Relaxed structures: MoTeSe on Bi2Te3

In the stack, the two sheets are strained by up to about 3% to share a cell.

The stack (Bi8Mo7Se7Te19), relaxed in r2SCAN+rVV10:
41
Lattice="8.901 0 0 -4.4505 7.7085 0 0 0 28.5381" pbc="T T F"
Te 0 0 7.044
Te 4.449 0.001 7.045
Te -2.226 3.854 7.045
Te 2.226 3.854 7.045
Bi -0.002 2.569 8.733
Bi 4.45 2.569 8.729
Bi -2.225 6.426 8.732
Bi 2.227 6.423 8.733
Te 2.225 1.281 10.776
Te 6.68 1.285 10.776
Te 0.001 5.139 10.774
Te 4.445 5.142 10.776
Bi 4.45 0 12.819
Bi 8.898 0.001 12.818
Bi -2.223 3.851 12.818
Bi 2.226 3.858 12.823
Te -0.015 2.58 14.514
Te 4.453 2.572 14.524
Te -2.207 6.425 14.5
Te 2.22 6.41 14.518
Se 6.668 3.109 18.047
Se 0.309 5.308 18.046
Se 4.123 0.896 18.053
Se 0.956 1.999 18.067
Se 3.486 4.211 18.05
Se -2.879 6.411 18.08
Se 2.86 7.52 18.064
Mo 0.309 0.173 19.698
Mo 6.031 1.274 19.681
Mo 2.859 2.372 19.684
Mo -0.325 3.474 19.679
Mo 5.393 4.57 19.686
Mo 2.216 5.678 19.68
Mo -0.96 6.774 19.686
Te 4.125 0.903 21.56
Te 0.948 2.011 21.563
Te 6.669 3.106 21.559
Te 3.487 4.21 21.56
Te 0.311 5.307 21.558
Te -2.868 6.407 21.566
Te 2.847 7.512 21.563
